Relaxed structures from a DFT study of the aqueous equilibrium [Al(H2O)6]³⁺ + C3H6NO3⁻ ⇌ [Al(C3H6NO3)(H2O)4]²⁺ + 2 H2O; ligand, in any protonation state: L-serinate

They can include metastable forms and fragments. Learned potentials proposed many of the starting structures.

A dissolved species (1 Al, 3 C, 14 H, 1 N and 7 O atoms, charge +2, singlet), relaxed in B3LYP-D4 in a continuum of water:
26
pbc="F F F"
Al -0.97 0.312 0.333
N 0.244 -1.248 -0.049
C 1.648 -0.883 0.295
C 2.508 -0.626 -0.938
O 2.039 0.543 -1.619
C 1.623 0.359 1.206
O 0.487 0.985 1.248
O 2.63 0.712 1.812
H 0.187 -1.587 -1.016
H -0.048 -2.04 0.531
H 2.122 -1.703 0.852
H 2.459 -1.504 -1.603
H 3.55 -0.482 -0.616
O -2.444 -0.574 -0.537
O -2.107 1.809 0.71
O -0.475 1.194 -1.294
O -1.602 -0.516 1.968
H -1.293 -0.183 2.827
H -1.053 1.111 -2.071
H -2.401 1.99 1.619
H -2.325 -1.098 -1.348
H 2.518 0.653 -2.454
H -1.944 2.665 0.278
H -2.525 -0.803 2.077
H 0.468 1.022 -1.589
H -3.294 -0.108 -0.621

A dissolved species (1 Al, 3 C, 16 H, 1 N and 8 O atoms, charge +2, singlet), relaxed in B3LYP-D4 in a continuum of water:
29
pbc="F F F"
Al -0.17 -0.006 1.677
N -0.945 -1.384 -2.419
C 0.394 -0.728 -2.355
C 0.302 0.714 -2.852
O -0.556 1.452 -1.982
C 0.918 -0.745 -0.919
O 0.017 -0.827 -0.013
O 2.13 -0.587 -0.722
H -0.895 -2.373 -2.139
H -1.326 -1.353 -3.376
H 1.075 -1.284 -3.01
H -0.1 0.718 -3.878
H 1.318 1.138 -2.866
O -0.159 1.024 3.343
O -0.257 1.714 0.719
O 1.774 0.2 1.755
O 0.188 -1.696 2.615
O -1.921 -0.261 1.843
H -1.618 -0.921 -1.792
H -0.78 2.3 -2.396
H 0.572 0.952 3.98
H -0.986 1.006 3.855
H -0.376 1.68 -0.267
H -0.877 2.378 1.062
H 2.176 -0.084 0.884
H 2.13 1.082 1.958
H 0.967 -1.786 3.188
H -0.563 -2.1 3.081
H -2.433 -0.223 1.026

A dissolved species (1 Al, 3 C, 14 H, 1 N and 7 O atoms, charge +2, singlet), relaxed in B3LYP-D4 in a continuum of water:
26
pbc="F F F"
Al 0.797 -0.263 -0.697
N -1.8 1.613 0.537
C -1.27 0.712 1.604
C -1.498 -0.749 1.241
O -0.843 -1.089 -0.004
C 0.226 1.022 1.837
O 1.041 0.605 0.928
O 0.575 1.622 2.85
H -2.791 1.411 0.347
H -1.235 1.491 -0.376
H -1.817 0.921 2.531
H -2.57 -0.955 1.128
H -1.086 -1.386 2.035
O 0.679 -1.367 -2.279
O 2.545 0.338 -1.255
O 1.733 -1.835 0.037
O -0.187 1.021 -1.497
H -1.742 2.599 0.825
H -1.482 -1.4 -0.667
H 0.023 -1.161 -2.966
H 0.818 -2.328 -2.266
H 2.773 0.321 -2.2
H 2.895 1.169 -0.889
H 1.272 -2.365 0.709
H 2.644 -1.714 0.355
H 0.299 1.769 -1.868

A dissolved species (1 Al, 3 C, 14 H, 1 N and 7 O atoms, charge +2, singlet), relaxed in B3LYP-D4 in a continuum of water:
26
pbc="F F F"
Al 0.782 -0.2 -0.682
N -1.851 1.627 0.54
C -1.284 0.772 1.625
C -1.478 -0.704 1.308
O -0.806 -1.059 0.076
C 0.205 1.127 1.831
O 1.018 0.717 0.917
O 0.552 1.755 2.827
H -2.838 1.392 0.369
H -1.294 1.493 -0.378
H -1.825 0.992 2.553
H -2.544 -0.933 1.191
H -1.06 -1.307 2.125
O 0.65 -1.333 -2.249
O 2.472 0.494 -1.304
O 1.8 -1.694 0.104
O -0.252 1.036 -1.497
H -1.817 2.622 0.799
H -1.401 -1.531 -0.53
H -0.021 -1.123 -2.919
H 0.765 -2.298 -2.227
H 3.145 0.773 -0.659
H 2.939 0.065 -2.041
H 2.613 -2.007 -0.327
H 1.319 -2.481 0.409
H 0.212 1.803 -1.86

A dissolved species with 12 outer waters (1 Al, 3 C, 40 H, 1 N and 20 O atoms, charge +2, singlet), relaxed in B3LYP-D4 in a continuum of water:
65
pbc="F F F"
Al 0.551 -0.724 1.41
N -0.379 -1.522 -2.697
C 1.071 -1.224 -2.634
C 1.36 0.228 -3.04
O 0.752 1.167 -2.157
C 1.598 -1.46 -1.219
O 0.7 -1.475 -0.311
O 2.821 -1.533 -1.024
H -0.568 -2.521 -2.454
H -0.776 -1.292 -3.631
H 1.594 -1.886 -3.337
H 1.008 0.396 -4.068
H 2.449 0.375 -3.017
O 0.507 0.146 3.144
O 0.355 1.015 0.569
O 2.482 -0.418 1.433
O 0.991 -2.45 2.206
O -1.245 -1.088 1.461
H -0.935 -0.97 -2.011
H -0.086 1.519 -2.563
H 1.041 0.997 3.259
H -0.415 0.363 3.429
H 0.45 1.061 -0.412
H -0.392 1.612 0.844
H 2.885 -0.904 0.674
H 2.807 0.523 1.338
H 1.145 -2.457 3.19
H 0.326 -3.144 1.992
H -1.695 -0.84 0.625
O -1.519 2.044 -3.249
H -1.452 2.904 -3.691
H -2.112 2.184 -2.469
O -0.809 -4.104 -1.605
H -0.998 -3.997 -0.641
H -1.521 -4.667 -1.942
O -1.705 2.519 1.393
H -1.49 3.382 1.779
H -2.016 1.949 2.141
O 1.313 -2.025 4.823
H 2.229 -2.043 5.141
H 1.145 -1.096 4.571
O -1.651 -0.212 -4.903
H -1.716 0.606 -4.36
H -2.567 -0.464 -5.093
O 2.556 3.039 -1.242
H 1.874 2.426 -1.606
H 2.115 3.9 -1.181
O -3.013 2.199 -0.975
H -2.606 2.426 -0.102
H -3.926 2.523 -0.945
O 1.814 2.395 3.383
H 2.386 2.442 4.164
H 2.425 2.402 2.607
O -2.43 -0.478 -1
H -3.207 -1.01 -1.227
H -2.735 0.46 -1.022
O 3.352 2.088 1.15
H 3.065 2.469 0.275
H 4.312 2.21 1.199
O -2.171 0.578 3.226
H -2.886 0.296 3.815
H -2.008 -0.163 2.56
O -1.191 -3.715 1.131
H -1.402 -2.745 1.275
H -1.857 -4.219 1.621

A dissolved species with 12 outer waters (1 Al, 3 C, 38 H, 1 N and 19 O atoms, charge +2, singlet), relaxed in B3LYP-D4 in a continuum of water:
62
pbc="F F F"
Al 0.587 -0.419 0.272
N 1.888 -1.968 0.065
C 3.272 -1.548 0.406
C 4.17 -1.456 -0.825
O 3.68 -0.456 -1.714
C 3.217 -0.2 1.148
O 2.074 0.405 1.112
O 4.218 0.244 1.709
H 1.856 -2.376 -0.873
H 1.594 -2.716 0.697
H 3.733 -2.277 1.087
H 4.188 -2.44 -1.323
H 5.193 -1.213 -0.496
O -0.812 -1.441 -0.485
O -0.534 1.114 0.448
O 1.16 0.278 -1.405
O 0.064 -1.092 1.986
H -0.061 -0.471 2.755
H 0.58 0.382 -2.221
H -1.269 1.104 1.141
H -0.935 -1.641 -1.455
H 4.099 -0.567 -2.604
H -0.13 2.025 0.467
H -0.581 -1.847 2.103
H 2.085 0.04 -1.685
H -1.719 -1.367 -0.075
O -3.952 3.284 2.45
H -3.515 4.07 2.084
H -4.793 3.229 1.969
O -3.815 -0.685 -2.657
H -3.384 0.103 -2.25
H -4.384 -1.051 -1.963
O -1.745 -2.998 2.373
H -1.548 -3.834 1.924
H -2.427 -2.558 1.817
O 1.482 2.381 2.96
H 1.821 1.692 2.343
H 1.052 3.011 2.35
O -3.127 -1.217 0.815
H -3.983 -1.158 0.365
H -3.024 -0.388 1.345
O -0.359 0.68 3.943
H -0.205 0.453 4.872
H 0.308 1.381 3.702
O -1.447 -1.935 -3.014
H -1.457 -2.836 -3.37
H -2.393 -1.636 -2.951
O -2.45 1.017 2.217
H -2.988 1.842 2.308
H -1.895 0.936 3.025
O -2.337 1.465 -1.745
H -1.751 1.347 -0.967
H -2.712 2.354 -1.662
O -0.383 0.574 -3.503
H -1.122 1.028 -3.038
H -0.699 -0.352 -3.578
O 0.432 3.595 0.6
H 1.179 3.811 0.02
H -0.229 4.286 0.432
O 4.855 -0.797 -4.129
H 4.274 -1.231 -4.773
H 5.104 0.041 -4.55
